Relaxed structures from a DFT study of C on Ge's site at the 30° Shockley partial in Ge (Fd-3m)

They can include metastable forms and reference structures, such as a clean host or a free molecule. Learned potentials proposed many of the starting structures, and made any amorphous part.

The defect in the perfect supercell (CGe575, charge +2), relaxed in r2SCAN:
576
Lattice="20.8635 -19.6703 0 20.8635 19.6703 0 0 0 16.0607" pbc="T T T"
Ge 20.864 -17.211 0
Ge 23.182 -16.39 0
Ge 16.229 -13.94 -0.001
Ge 23.188 -13.928 -0.001
Ge 18.546 -13.118 0.001
Ge 25.507 -13.107 -0.001
Ge 11.592 -10.657 0.001
Ge 18.549 -10.656 0
Ge 13.91 -9.838 0.002
Ge 20.867 -9.835 0.002
Ge 13.91 -7.376 0.001
Ge 20.873 -7.374 0.001
Ge 9.269 -6.559 0.002
Ge 16.229 -6.557 0.002
Ge 23.194 -6.557 0.001
Ge 9.271 -4.097 0
Ge 16.228 -4.096 0.001
Ge 23.187 -4.095 0
Ge 30.143 -4.1 0.006
Ge 4.633 -3.279 0.001
Ge 11.589 -3.279 0.002
Ge 18.545 -3.276 0.002
Ge 25.504 -3.279 0.001
Ge 4.635 -0.817 0
Ge 11.589 -0.817 0
Ge 18.544 -0.813 0.001
Ge 25.502 -0.818 0.001
Ge 39.405 -0.822 -0.001
Ge 6.952 0.002 0
Ge 13.907 0.001 0.002
Ge 20.862 0.002 0.002
Ge 27.82 -0.005 0.001
Ge 6.955 2.464 -0.001
Ge 13.907 2.463 0
Ge 20.862 2.463 0.001
Ge 27.82 2.456 0
Ge 9.271 3.283 -0.001
Ge 16.222 3.286 0.003
Ge 23.18 3.279 0.002
Ge 30.14 3.266 0.001
Ge 37.088 3.268 0
Ge 9.275 5.745 -0.001
Ge 16.221 5.748 0
Ge 23.179 5.74 0
Ge 30.139 5.729 0.001
Ge 11.589 6.559 0
Ge 18.54 6.562 0
Ge 25.498 6.555 0.002
Ge 32.455 6.551 0.002
Ge 25.497 9.016 0
Ge 20.855 9.836 0
Ge 27.816 9.831 0.002
Ge 20.853 12.297 0
Ge 27.814 12.293 0.001
Ge 23.172 13.113 0.002
Ge 23.179 15.574 0
Ge 18.543 16.391 0
Ge 20.859 19.669 -0.001
Ge 33.604 -6.551 1.918
Ge 19.705 -16.393 2.008
Ge 19.709 -13.932 2.007
Ge 26.661 -13.929 2.007
Ge 15.069 -13.12 2.008
Ge 22.027 -13.112 2.008
Ge 15.071 -10.657 2.008
Ge 22.032 -10.65 2.006
Ge 28.984 -10.649 2.007
Ge 17.389 -9.837 2.009
Ge 24.352 -9.832 2.006
Ge 10.43 -7.377 2.009
Ge 17.392 -7.376 2.008
Ge 24.376 -7.372 1.995
Ge 31.298 -7.367 2.008
Ge 12.749 -6.559 2.011
Ge 19.71 -6.555 2.009
Ge 26.706 -6.557 1.986
Ge 5.793 -4.098 2.008
Ge 12.749 -4.097 2.008
Ge 19.707 -4.093 2.009
Ge 26.667 -4.097 2.006
Ge 33.608 -4.101 2.008
Ge 8.11 -3.279 2.009
Ge 15.067 -3.278 2.01
Ge 22.025 -3.278 2.009
Ge 28.98 -3.28 2.01
Ge 35.926 -3.285 2.003
Ge 1.155 -0.82 2.006
Ge 8.112 -0.817 2.007
Ge 15.067 -0.816 2.008
Ge 22.023 -0.816 2.009
Ge 28.983 -0.823 2.006
Ge 35.932 -0.826 2.007
Ge 3.473 -0.001 2.007
Ge 10.429 0.003 2.008
Ge 17.383 0.005 2.01
Ge 24.341 -0.001 2.01
Ge 31.311 -0.044 1.987
Ge 38.248 -0.004 2.009
Ge 31.306 2.428 1.996
Ge 3.477 2.461 2.007
Ge 10.431 2.466 2.006
Ge 17.382 2.468 2.009
Ge 24.341 2.461 2.009
Ge 38.251 2.457 2.007
Ge 5.794 3.28 2.008
Ge 12.748 3.284 2.008
Ge 19.701 3.282 2.009
Ge 26.66 3.275 2.009
Ge 33.615 3.266 2.006
Ge 12.747 5.746 2.006
Ge 19.7 5.744 2.007
Ge 26.659 5.737 2.008
Ge 33.616 5.729 2.006
Ge 28.978 6.55 2.009
Ge 8.114 6.56 2.008
Ge 15.049 6.602 1.987
Ge 22.018 6.558 2.009
Ge 22.016 9.019 2.007
Ge 28.977 9.012 2.008
Ge 15.039 9.082 1.97
Ge 10.435 9.842 2.003
Ge 17.37 9.845 1.999
Ge 24.335 9.834 2.009
Ge 31.295 9.831 2.01
Ge 17.315 12.3 1.97
Ge 24.332 12.295 2.008
Ge 19.653 13.114 1.986
Ge 26.652 13.11 2.01
Ge 19.696 15.573 2.006
Ge 22.015 16.389 2.008
Ge 20.864 -17.21 4.015
Ge 23.181 -16.392 4.016
Ge 16.231 -13.934 4.015
Ge 23.184 -13.931 4.015
Ge 18.549 -13.114 4.016
Ge 25.501 -13.113 4.016
Ge 11.593 -10.658 4.015
Ge 18.552 -10.653 4.015
Ge 25.506 -10.652 4.015
Ge 13.911 -9.839 4.017
Ge 20.87 -9.834 4.016
Ge 27.822 -9.835 4.015
Ge 13.913 -7.377 4.016
Ge 20.881 -7.373 4.011
Ge 27.827 -7.374 4.015
Ge 9.267 -6.559 4.018
Ge 16.232 -6.558 4.018
Ge 23.203 -6.557 4.008
Ge 30.141 -6.556 4.019
Ge 9.27 -4.097 4.015
Ge 16.229 -4.096 4.016
Ge 23.188 -4.096 4.015
Ge 30.138 -4.096 4.017
Ge 37.085 -4.096 4.013
Ge 4.63 -3.281 4.016
Ge 11.588 -3.278 4.017
Ge 18.546 -3.274 4.019
Ge 25.505 -3.281 4.015
Ge 32.455 -3.284 4.019
Ge 4.633 -0.819 4.014
Ge 11.589 -0.816 4.015
Ge 18.544 -0.811 4.018
Ge 25.505 -0.82 4.014
Ge 32.459 -0.826 4.015
Ge 39.407 -0.819 4.015
Ge -0.003 -0.001 4.016
Ge 6.95 -0.001 4.016
Ge 13.906 0.004 4.016
Ge 20.863 0.002 4.018
Ge 27.823 -0.003 4.015
Ge 34.774 -0.005 4.016
Ge 6.953 2.461 4.015
Ge 13.906 2.466 4.014
Ge 20.861 2.465 4.017
Ge 27.821 2.457 4.014
Ge 34.776 2.455 4.015
Ge 9.27 3.28 4.016
Ge 16.217 3.302 4.009
Ge 23.18 3.279 4.018
Ge 30.144 3.258 4.008
Ge 37.092 3.276 4.016
Ge 9.272 5.741 4.015
Ge 23.178 5.741 4.017
Ge 30.142 5.724 4.011
Ge 16.211 5.771 4.001
Ge 32.457 6.549 4.016
Ge 11.587 6.561 4.015
Ge 18.535 6.566 4.012
Ge 25.497 6.555 4.018
Ge 11.588 9.022 4.012
Ge 18.531 9.027 4.01
Ge 25.495 9.017 4.016
Ge 13.9 9.847 4.009
Ge 20.849 9.839 4.012
Ge 27.815 9.829 4.018
Ge 13.898 12.303 3.97
Ge 20.827 12.299 4.001
Ge 27.811 12.292 4.018
Ge 16.212 13.115 4.01
Ge 23.154 13.112 4.009
Ge 23.174 15.573 4.014
Ge 18.539 16.391 4.015
Ge 19.705 -16.393 6.024
Ge 19.708 -13.932 6.024
Ge 26.66 -13.931 6.023
Ge 15.071 -13.116 6.025
Ge 22.025 -13.113 6.024
Ge 15.073 -10.655 6.024
Ge 22.029 -10.652 6.024
Ge 28.979 -10.652 6.023
Ge 17.392 -9.836 6.025
Ge 24.346 -9.835 6.024
Ge 10.431 -7.378 6.023
Ge 17.399 -7.375 6.024
Ge 24.35 -7.374 6.024
Ge 31.298 -7.374 6.023
Ge 12.75 -6.559 6.024
Ge 19.721 -6.556 6.025
Ge 26.665 -6.556 6.025
Ge 33.612 -6.557 6.025
Ge 5.79 -4.098 6.022
Ge 12.75 -4.096 6.023
Ge 19.709 -4.094 6.024
Ge 26.663 -4.096 6.024
Ge 33.615 -4.099 6.023
Ge 8.108 -3.28 6.024
Ge 15.068 -3.277 6.024
Ge 22.027 -3.279 6.025
Ge 28.979 -3.279 6.025
Ge 35.93 -3.28 6.024
Ge 1.156 -0.819 6.023
Ge 8.11 -0.818 6.022
Ge 15.066 -0.814 6.023
Ge 22.026 -0.817 6.023
Ge 28.98 -0.82 6.024
Ge 35.933 -0.82 6.023
Ge 3.473 -0.001 6.024
Ge 10.428 0.001 6.024
Ge 17.38 0.016 6.024
Ge 24.345 -0.003 6.025
Ge 31.298 -0.006 6.025
Ge 38.249 -0.001 6.024
Ge 3.477 2.46 6.023
Ge 10.429 2.462 6.022
Ge 17.375 2.484 6.022
Ge 24.343 2.459 6.023
Ge 31.3 2.453 6.024
Ge 38.252 2.459 6.024
Ge 5.793 3.278 6.024
Ge 12.745 3.283 6.024
Ge 19.698 3.286 6.024
Ge 26.662 3.275 6.024
Ge 33.617 3.273 6.025
Ge 12.745 5.745 6.022
Ge 19.693 5.748 6.023
Ge 26.66 5.736 6.023
Ge 33.617 5.734 6.024
Ge 28.982 6.541 6.025
Ge 8.112 6.558 6.024
Ge 15.059 6.571 6.024
Ge 22.013 6.561 6.024
Ge 15.059 9.032 6.022
Ge 22.009 9.023 6.022
Ge 28.979 9.006 6.023
Ge 10.431 9.836 6.024
Ge 17.376 9.84 6.024
Ge 24.329 9.835 6.024
Ge 31.295 9.83 6.024
Ge 17.368 12.298 6.023
Ge 24.313 12.296 6.023
Ge 19.686 13.114 6.024
Ge 26.64 13.11 6.024
Ge 19.697 15.574 6.023
Ge 22.015 16.39 6.024
Ge 20.864 -17.21 8.031
Ge 23.181 -16.392 8.032
Ge 16.231 -13.934 8.032
Ge 23.184 -13.931 8.031
Ge 18.549 -13.114 8.033
Ge 25.501 -13.113 8.032
Ge 11.593 -10.658 8.031
Ge 18.552 -10.653 8.032
Ge 25.506 -10.652 8.032
Ge 13.911 -9.839 8.033
Ge 20.87 -9.834 8.034
Ge 27.822 -9.834 8.033
Ge 13.913 -7.377 8.03
Ge 20.881 -7.373 8.037
Ge 27.827 -7.374 8.032
Ge 9.267 -6.559 8.03
Ge 16.232 -6.558 8.031
Ge 23.203 -6.557 8.042
Ge 30.14 -6.556 8.03
Ge 9.27 -4.097 8.03
Ge 16.229 -4.096 8.03
Ge 23.188 -4.096 8.033
Ge 30.138 -4.097 8.03
Ge 37.085 -4.096 8.034
Ge 4.63 -3.281 8.032
Ge 11.588 -3.278 8.031
Ge 18.546 -3.274 8.031
Ge 25.505 -3.281 8.034
Ge 32.455 -3.284 8.03
Ge 4.633 -0.819 8.031
Ge 11.589 -0.816 8.03
Ge 18.544 -0.81 8.028
Ge 25.505 -0.82 8.033
Ge 32.459 -0.826 8.032
Ge 39.407 -0.819 8.031
Ge -0.003 -0.001 8.032
Ge 6.95 -0.001 8.032
Ge 13.906 0.004 8.032
Ge 20.863 0.002 8.031
Ge 27.823 -0.003 8.034
Ge 34.774 -0.005 8.034
Ge 6.953 2.461 8.031
Ge 13.906 2.466 8.031
Ge 20.861 2.465 8.029
Ge 27.821 2.457 8.032
Ge 34.776 2.455 8.032
Ge 9.27 3.28 8.032
Ge 16.217 3.301 8.038
Ge 23.18 3.279 8.031
Ge 30.144 3.258 8.041
Ge 37.092 3.275 8.033
Ge 9.272 5.741 8.03
Ge 23.178 5.741 8.029
Ge 30.142 5.723 8.036
Ge 16.211 5.77 8.044
Ge 32.457 6.549 8.034
Ge 11.587 6.561 8.032
Ge 18.535 6.566 8.035
Ge 25.497 6.555 8.031
Ge 11.588 9.022 8.033
Ge 18.531 9.027 8.035
Ge 25.495 9.017 8.029
Ge 13.901 9.847 8.038
Ge 20.849 9.839 8.035
Ge 27.815 9.829 8.03
Ge 20.827 12.299 8.045
Ge 27.811 12.292 8.027
Ge 16.212 13.115 8.039
Ge 23.154 13.112 8.039
Ge 23.174 15.573 8.031
Ge 18.539 16.391 8.033
Ge 13.899 12.303 8.077
Ge 19.705 -16.393 10.04
Ge 19.709 -13.932 10.04
Ge 26.661 -13.929 10.039
Ge 15.069 -13.12 10.041
Ge 22.027 -13.112 10.041
Ge 15.071 -10.658 10.04
Ge 22.032 -10.65 10.041
Ge 28.984 -10.649 10.039
Ge 17.389 -9.838 10.041
Ge 24.352 -9.832 10.043
Ge 10.43 -7.377 10.037
Ge 17.392 -7.376 10.039
Ge 31.298 -7.367 10.038
Ge 12.749 -6.559 10.038
Ge 19.71 -6.555 10.04
Ge 5.793 -4.098 10.037
Ge 12.749 -4.097 10.037
Ge 19.706 -4.093 10.038
Ge 26.667 -4.098 10.042
Ge 33.608 -4.101 10.038
Ge 8.11 -3.279 10.039
Ge 15.067 -3.278 10.039
Ge 22.025 -3.278 10.04
Ge 28.98 -3.28 10.039
Ge 35.927 -3.285 10.045
Ge 1.154 -0.82 10.04
Ge 8.112 -0.817 10.038
Ge 15.067 -0.816 10.037
Ge 22.023 -0.816 10.038
Ge 28.983 -0.823 10.041
Ge 35.932 -0.826 10.04
Ge 3.472 -0.001 10.04
Ge 10.429 0.003 10.04
Ge 17.383 0.005 10.038
Ge 24.341 -0.001 10.04
Ge 38.248 -0.004 10.04
Ge 3.477 2.461 10.039
Ge 10.431 2.465 10.039
Ge 17.382 2.468 10.037
Ge 24.341 2.461 10.038
Ge 38.251 2.457 10.04
Ge 5.794 3.28 10.04
Ge 12.748 3.284 10.04
Ge 19.701 3.282 10.039
Ge 26.659 3.275 10.04
Ge 33.615 3.266 10.043
Ge 12.747 5.746 10.039
Ge 19.699 5.744 10.038
Ge 26.658 5.737 10.038
Ge 33.616 5.729 10.041
Ge 28.978 6.55 10.04
Ge 8.114 6.56 10.04
Ge 22.018 6.558 10.039
Ge 22.016 9.019 10.038
Ge 28.977 9.012 10.037
Ge 10.435 9.842 10.045
Ge 17.37 9.845 10.048
Ge 24.335 9.834 10.039
Ge 31.295 9.831 10.039
Ge 24.332 12.295 10.037
Ge 26.652 13.111 10.037
Ge 19.696 15.573 10.04
Ge 22.015 16.389 10.04
Ge 24.376 -7.372 10.052
Ge 26.707 -6.557 10.063
Ge 33.604 -6.551 10.131
Ge 31.312 -0.045 10.063
Ge 31.306 2.427 10.051
Ge 15.049 6.602 10.06
Ge 15.039 9.08 10.075
Ge 17.315 12.3 10.076
Ge 19.653 13.114 10.062
Ge 20.864 -17.211 12.047
Ge 23.182 -16.39 12.048
Ge 16.229 -13.94 12.048
Ge 23.188 -13.929 12.048
Ge 18.546 -13.118 12.048
Ge 25.507 -13.107 12.049
Ge 11.592 -10.657 12.046
Ge 18.549 -10.656 12.047
Ge 25.514 -10.647 12.05
Ge 13.91 -9.838 12.047
Ge 20.867 -9.836 12.048
Ge 13.91 -7.376 12.046
Ge 20.873 -7.374 12.047
Ge 9.269 -6.559 12.046
Ge 16.229 -6.558 12.047
Ge 23.194 -6.557 12.049
Ge 9.271 -4.097 12.045
Ge 16.228 -4.096 12.046
Ge 23.187 -4.095 12.047
Ge 30.143 -4.1 12.041
Ge 4.633 -3.279 12.046
Ge 11.589 -3.279 12.046
Ge 18.545 -3.276 12.047
Ge 25.504 -3.279 12.049
Ge 4.635 -0.817 12.046
Ge 11.589 -0.817 12.045
Ge 18.544 -0.813 12.045
Ge 25.502 -0.818 12.046
Ge 39.405 -0.822 12.047
Ge 6.952 0.002 12.047
Ge 13.907 0.001 12.046
Ge 20.862 0.002 12.047
Ge 27.82 -0.005 12.049
Ge 34.773 2.445 12.05
Ge 6.955 2.464 12.046
Ge 13.907 2.463 12.045
Ge 20.862 2.463 12.045
Ge 27.82 2.456 12.047
Ge 9.271 3.283 12.048
Ge 16.222 3.286 12.045
Ge 23.18 3.279 12.047
Ge 30.14 3.266 12.049
Ge 37.088 3.267 12.049
Ge 9.275 5.745 12.046
Ge 16.221 5.748 12.045
Ge 23.179 5.74 12.045
Ge 30.139 5.729 12.046
Ge 11.589 6.559 12.047
Ge 18.54 6.561 12.047
Ge 25.498 6.555 12.047
Ge 32.455 6.551 12.048
Ge 18.537 9.023 12.048
Ge 25.497 9.016 12.045
Ge 20.855 9.836 12.047
Ge 27.816 9.831 12.046
Ge 20.853 12.297 12.045
Ge 27.814 12.293 12.045
Ge 23.172 13.113 12.045
Ge 23.179 15.574 12.045
Ge 18.543 16.391 12.048
Ge 20.859 19.669 12.049
Ge 27.834 -9.827 12.051
Ge 27.891 -7.371 12.08
Ge 30.236 -6.55 12.091
Ge 37.092 -4.099 12.051
Ge 32.481 -3.375 12.091
Ge 32.476 -0.888 12.08
Ge 34.771 -0.02 12.052
Ge 11.594 9.018 12.051
Ge 13.871 9.917 12.105
Ge 16.136 13.121 12.107
Ge 13.742 12.413 12.33
Ge 19.693 -16.409 14.055
Ge 19.701 -13.943 14.054
Ge 26.682 -13.905 14.053
Ge 15.069 -13.118 14.055
Ge 22.02 -13.119 14.055
Ge 15.071 -10.656 14.054
Ge 22.026 -10.656 14.054
Ge 29.028 -10.592 14.053
Ge 17.388 -9.837 14.055
Ge 24.345 -9.836 14.055
Ge 31.366 -9.754 14.054
Ge 10.431 -7.377 14.053
Ge 17.391 -7.375 14.054
Ge 24.357 -7.375 14.054
Ge 31.629 -7.257 14.054
Ge 12.749 -6.558 14.055
Ge 19.71 -6.556 14.055
Ge 26.678 -6.557 14.055
C 33.611 -6.557 14.055
Ge 33.614 -4.45 14.054
Ge 5.793 -4.098 14.053
Ge 12.749 -4.097 14.053
Ge 19.706 -4.094 14.054
Ge 26.668 -4.096 14.054
Ge 35.879 -3.374 14.055
Ge 8.11 -3.28 14.054
Ge 15.067 -3.278 14.055
Ge 22.024 -3.278 14.055
Ge 28.987 -3.286 14.055
Ge 35.893 -0.887 14.054
Ge 1.161 -0.814 14.053
Ge 8.112 -0.818 14.053
Ge 15.067 -0.816 14.053
Ge 22.023 -0.816 14.054
Ge 28.981 -0.826 14.054
Ge 3.479 0.007 14.054
Ge 10.429 0 14.054
Ge 17.383 0.005 14.055
Ge 24.341 -0.001 14.055
Ge 31.301 -0.02 14.055
Ge 38.22 -0.043 14.055
Ge 31.301 2.444 14.054
Ge 38.236 2.429 14.054
Ge 3.486 2.471 14.053
Ge 10.43 2.462 14.053
Ge 17.382 2.468 14.053
Ge 24.341 2.461 14.054
Ge 5.805 3.296 14.054
Ge 12.747 3.28 14.054
Ge 19.701 3.281 14.055
Ge 26.659 3.275 14.055
Ge 33.614 3.271 14.055
Ge 12.748 5.74 14.053
Ge 19.701 5.742 14.053
Ge 26.659 5.737 14.053
Ge 33.615 5.732 14.054
Ge 28.978 6.549 14.055
Ge 8.142 6.599 14.054
Ge 15.063 6.56 14.054
Ge 22.019 6.557 14.054
Ge 15.058 9.019 14.053
Ge 22.018 9.018 14.053
Ge 28.977 9.012 14.053
Ge 17.374 9.842 14.054
Ge 24.336 9.834 14.054
Ge 31.295 9.831 14.055
Ge 17.382 12.304 14.053
Ge 24.332 12.295 14.053
Ge 19.7 13.116 14.054
Ge 26.652 13.111 14.054
Ge 19.704 15.576 14.053
Ge 22.021 16.394 14.054
Ge 13.742 12.413 15.778
Ge 27.89 -7.371 16.028
Ge 30.235 -6.55 16.017
Ge 32.481 -3.373 16.018
Ge 32.475 -0.886 16.029
Ge 13.871 9.917 16.002
Ge 16.136 13.121 16.001
Ge 25.514 -10.646 16.058
Ge 27.834 -9.827 16.058
Ge 37.092 -4.099 16.056
Ge 34.77 -0.019 16.058
Ge 34.773 2.445 16.058
Ge 11.593 9.018 16.055
Ge 18.537 9.023 16.057
